Relaxed structures: I4/mmm Y2BiO2(001) on I4mm Pb2ZrTiO6(100) [perovskite (110)]

6 cells of Y2BiO2(001) on 2 of Pb2ZrTiO6(100), with [1-10] along [010]; the film is strained by +4.2% and +1.3% in the plane and −1.6% along its normal. The learned potential PET-MAD placed the film on the substrate, for up to three pairs of terminations. DFT then relaxed up to 6 Å on each side of the interface, with the rest of the substrate held and the rest of the film rigid, and the same atoms of each slab alone.

The interface (12 Bi, 108 O, 28 Pb, 14 Ti, 24 Y and 14 Zr atoms), relaxed in r2SCAN+rVV10:
200
Lattice="5.683 0 0 0 16.5741 0 0 0 46.08" pbc="T T F"
O 4.354 2.398 6.88
O 1.814 6.647 6.92
O 4.354 10.685 6.88
O 1.814 14.934 6.92
Pb 3.121 4.222 7.603
Pb 3.121 12.509 7.603
Pb 2.779 0.2 7.879
Pb 2.779 8.487 7.879
O 5.481 4.531 8.012
O 5.481 12.818 8.012
O 0.293 0.46 8.111
Ti 5.592 2.329 8.147
Zr 0.247 6.495 8.055
O 0.293 8.747 8.111
Ti 5.592 10.616 8.147
Zr 0.247 14.782 8.055
O 1.728 2.713 8.996
O 1.728 11 8.996
O 4.044 6.805 9.258
O 4.044 15.092 9.258
O 4.578 2.457 9.639
O 4.578 10.744 9.639
O 1.276 6.538 9.694
O 1.276 14.825 9.694
O 2.655 0.429 10.715
Zr 2.811 2.402 10.747
Ti 2.923 6.496 10.744
O 2.655 8.716 10.715
Zr 2.811 10.689 10.747
Ti 2.923 14.783 10.744
O 3.03 4.661 10.82
O 3.03 12.948 10.82
Pb 0.16 0.108 10.892
Pb 5.585 4.305 10.944
Pb 0.16 8.395 10.892
Pb 5.585 12.592 10.944
O 1.462 6.78 12.196
O 4.221 6.78 12.196
O 1.462 15.067 12.196
O 4.221 15.067 12.196
O 1.379 2.637 12.279
O 4.304 2.637 12.279
O 1.379 10.924 12.279
O 4.304 10.924 12.279
Pb 2.841 0.069 13.658
O 0 0.53 13.658
Ti 0 2.364 13.658
Pb 2.841 4.212 13.658
O 0 4.537 13.658
Zr 0 6.49 13.658
Pb 2.841 8.356 13.658
O 0 8.818 13.658
Ti 0 10.651 13.658
Pb 2.841 12.499 13.658
O 0 12.823 13.658
Zr 0 14.777 13.658
O 1.379 2.637 15.037
O 4.304 2.637 15.037
O 1.379 10.924 15.037
O 4.304 10.924 15.037
O 1.462 6.78 15.12
O 4.221 6.78 15.12
O 1.462 15.067 15.12
O 4.221 15.067 15.12
Pb 0 0.069 16.5
O 2.841 0.393 16.5
Zr 2.841 2.346 16.5
Pb 0 4.212 16.5
O 2.841 4.674 16.5
Ti 2.841 6.507 16.5
Pb 0 8.356 16.5
O 2.841 8.68 16.5
Zr 2.841 10.633 16.5
Pb 0 12.499 16.5
O 2.841 12.961 16.5
Ti 2.841 14.794 16.5
O 1.462 6.78 17.879
O 4.221 6.78 17.879
O 1.462 15.067 17.879
O 4.221 15.067 17.879
O 1.379 2.637 17.962
O 4.304 2.637 17.962
O 1.379 10.924 17.962
O 4.304 10.924 17.962
Pb 2.841 0.069 19.341
O 0 0.53 19.341
Ti 0 2.364 19.341
Pb 2.841 4.212 19.341
O 0 4.537 19.341
Zr 0 6.49 19.341
Pb 2.841 8.356 19.341
O 0 8.818 19.341
Ti 0 10.651 19.341
Pb 2.841 12.499 19.341
O 0 12.823 19.341
Zr 0 14.777 19.341
O 4.039 15.005 20.574
O 1.379 2.637 20.72
O 4.304 2.637 20.72
O 1.379 10.924 20.72
O 4.304 10.924 20.72
O 1.459 6.851 20.806
O 1.381 15.013 20.805
O 4.23 6.756 20.915
Pb 0.211 0.124 22.043
Pb 0.137 4.309 22.026
Pb 0.239 12.847 22.029
O 2.796 0.406 22.083
O 2.71 4.719 22.13
Pb 0.204 8.437 22.146
O 2.746 12.891 22.138
Zr 2.909 2.346 22.229
Ti 2.831 6.528 22.233
Zr 2.938 10.794 22.231
Ti 2.884 14.82 22.197
O 2.775 8.697 22.37
O 4.524 14.955 23.069
O 1.464 14.984 23.354
O 1.346 2.762 23.578
O 1.097 6.74 23.566
O 4.301 2.747 23.717
O 1.358 10.552 23.748
O 3.897 6.578 23.891
O 4.208 10.625 23.948
Ti 0.055 2.177 24.747
O 0.275 12.893 24.702
O 0.335 0.382 24.844
Pb 2.816 8.767 24.78
Zr 5.535 14.933 24.809
Ti 0.097 11.116 24.94
Pb 2.766 4.73 25.072
Zr 5.511 6.699 25.344
Pb 2.8 13.548 25.691
Pb 2.78 16.499 25.656
O 5.082 8.501 25.939
O 0.252 2.989 26.302
O 1.542 6.277 26.274
O 4.355 5.542 26.592
O 4.703 14.95 26.606
O 0.608 10.924 26.685
Y 5.279 9.376 28.136
Y 5.171 3.885 28.228
Y 2.5 6.487 28.241
Y 2.056 12.014 28.395
Y 2.17 1.036 28.573
Y 4.969 14.836 28.681
O 1.023 7.949 29.098
O 3.669 10.656 29.099
O 3.678 2.48 29.209
O 0.971 5.194 29.221
O 3.871 7.945 29.161
O 0.799 2.484 29.393
O 3.8 5.187 29.423
O 0.719 13.378 29.446
O 3.507 13.392 29.434
O 0.815 10.623 29.498
O 0.746 16.257 29.494
O 3.56 16.267 29.538
Y 5.276 6.617 30.333
Y 2.382 9.239 30.348
Y 5.031 1.158 30.523
Y 2.31 3.858 30.455
Y 4.97 11.964 30.488
Y 2.143 14.785 30.579
Bi 2.223 1.023 32.603
Bi 5.064 3.785 32.603
Bi 2.223 6.548 32.603
Bi 5.064 9.31 32.603
Bi 2.223 12.072 32.603
Bi 5.064 14.835 32.603
Y 5.06 1.022 34.784
Y 2.218 3.785 34.784
Y 5.06 6.547 34.784
Y 2.218 9.309 34.784
Y 5.06 12.072 34.784
Y 2.218 14.834 34.784
O 0.8 2.404 35.836
O 3.641 2.403 35.838
O 0.8 5.165 35.838
O 3.641 5.166 35.836
O 0.8 7.929 35.836
O 3.641 7.928 35.838
O 0.8 10.69 35.838
O 3.641 10.691 35.836
O 0.8 13.453 35.836
O 3.641 13.452 35.838
O 0.8 16.215 35.838
O 3.641 16.216 35.836
Y 2.22 1.022 36.9
Y 5.062 3.785 36.9
Y 2.22 6.547 36.9
Y 5.062 9.309 36.9
Y 2.22 12.072 36.9
Y 5.062 14.834 36.9
Bi 5.053 1.03 39.349
Bi 2.212 3.792 39.349
Bi 5.053 6.554 39.349
Bi 2.212 9.317 39.349
Bi 5.053 12.079 39.349
Bi 2.212 14.841 39.349

The strained slab of I4/mmm Y2BiO2(001) alone (12 Bi, 24 O and 24 Y atoms), relaxed in r2SCAN+rVV10:
60
Lattice="5.683 0 0 0 16.5741 0 0 0 24" pbc="T T F"
Y 2.451 1.563 6.572
Y 5.292 4.325 6.572
Y 2.451 7.087 6.572
Y 5.292 9.85 6.572
Y 2.451 12.612 6.572
Y 5.292 15.374 6.572
O 1.03 0.181 7.458
O 3.872 0.182 7.458
O 1.031 2.945 7.458
O 3.872 2.943 7.458
O 1.03 5.705 7.458
O 3.872 5.707 7.458
O 1.031 8.469 7.458
O 3.872 8.468 7.458
O 1.03 11.23 7.458
O 3.872 11.232 7.458
O 1.031 13.994 7.458
O 3.872 13.992 7.458
Y 5.293 1.563 8.649
Y 2.452 4.325 8.649
Y 5.293 7.087 8.649
Y 2.452 9.85 8.649
Y 5.293 12.612 8.649
Y 2.452 15.374 8.649
Bi 2.449 1.563 10.681
Bi 5.29 4.325 10.681
Bi 2.449 7.087 10.681
Bi 5.29 9.85 10.681
Bi 2.449 12.612 10.681
Bi 5.29 15.374 10.681
Y 5.286 1.562 12.862
Y 2.444 4.324 12.862
Y 5.286 7.087 12.862
Y 2.444 9.849 12.862
Y 5.286 12.611 12.862
Y 2.444 15.374 12.862
O 1.026 0.18 13.915
O 3.867 0.181 13.914
O 1.026 2.944 13.914
O 3.867 2.943 13.915
O 1.026 5.705 13.915
O 3.867 5.706 13.914
O 1.026 8.468 13.914
O 3.867 8.467 13.915
O 1.026 11.23 13.915
O 3.867 11.231 13.914
O 1.026 13.993 13.914
O 3.867 13.992 13.915
Y 2.446 1.562 14.977
Y 5.288 4.324 14.977
Y 2.446 7.087 14.977
Y 5.288 9.849 14.977
Y 2.446 12.611 14.977
Y 5.288 15.374 14.977
Bi 5.279 1.569 17.427
Bi 2.438 4.332 17.427
Bi 5.279 7.094 17.427
Bi 2.438 9.856 17.427
Bi 5.279 12.619 17.427
Bi 2.438 15.381 17.427
